Relaxed crystal structures

Mg3O(CN2)2 (P-3m1), relaxed in r2SCAN:
{"group": "P-3m1", "cell": {"a": 3.176, "c": 11.867}, "sites": [["O", "1a", 0, 0, 0], ["Mg", "2d", "1/3", "2/3", 0.1009], ["N", "2d", "2/3", "1/3", 0.1971], ["C", "2d", "2/3", "1/3", 0.3], ["N", "2d", "2/3", "1/3", 0.4029], ["Mg", "1b", 0, 0, 0.5]]}

Be3O(CN2)2 (I-4m2), relaxed in r2SCAN:
{"group": "I-4m2", "cell": {"a": 2.901, "c": 20.809}, "sites": [["Be", "2a", 0, 0, 0], ["N", "4f", 0, 0.5, 0.0453], ["C", "4f", 0, 0.5, 0.1038], ["N", "4f", 0, 0.5, 0.1623], ["Be", "4e", 0, 0, 0.2927], ["O", "2d", 0, 0.5, 0.75]]}

Be3O(CN2)2 (P3m1), relaxed in r2SCAN:
{"group": "P3m1", "cell": {"a": 2.905, "c": 11.511}, "sites": [["Be", "1a", 0, 0, 0], ["N", "1a", 0, 0, 0.1426], ["C", "1a", 0, 0, 0.2433], ["N", "1a", 0, 0, 0.3557], ["Be", "1b", "1/3", "2/3", 0.4068], ["N", "1b", "1/3", "2/3", 0.549], ["C", "1b", "1/3", "2/3", 0.6498], ["N", "1b", "1/3", "2/3", 0.7621], ["Be", "1c", "2/3", "1/3", 0.8143], ["O", "1c", "2/3", "1/3", 0.9534]]}

Al2O(CN2)2 (P63/mmc), relaxed in r2SCAN:
{"group": "P6_3/mmc", "cell": {"a": 3.104, "c": 21.723}, "sites": [["Al", "2a", 0, 0, 0], ["Al", "2c", "1/3", "2/3", 0.25], ["O", "2b", 0, 0, 0.25], ["N", "4f", "1/3", "2/3", 0.0461], ["C", "4f", "1/3", "2/3", 0.1058], ["N", "4f", "1/3", "2/3", 0.1593]]}

Be3O(CN2)2 (P-3m1), relaxed in r2SCAN:
{"group": "P-3m1", "cell": {"a": 2.821, "c": 10.943}, "sites": [["O", "1a", 0, 0, 0], ["Be", "2d", "1/3", "2/3", 0.0962], ["N", "2d", "2/3", "1/3", 0.1857], ["C", "2d", "2/3", "1/3", 0.2971], ["N", "2d", "2/3", "1/3", 0.4083], ["Be", "1b", 0, 0, 0.5]]}
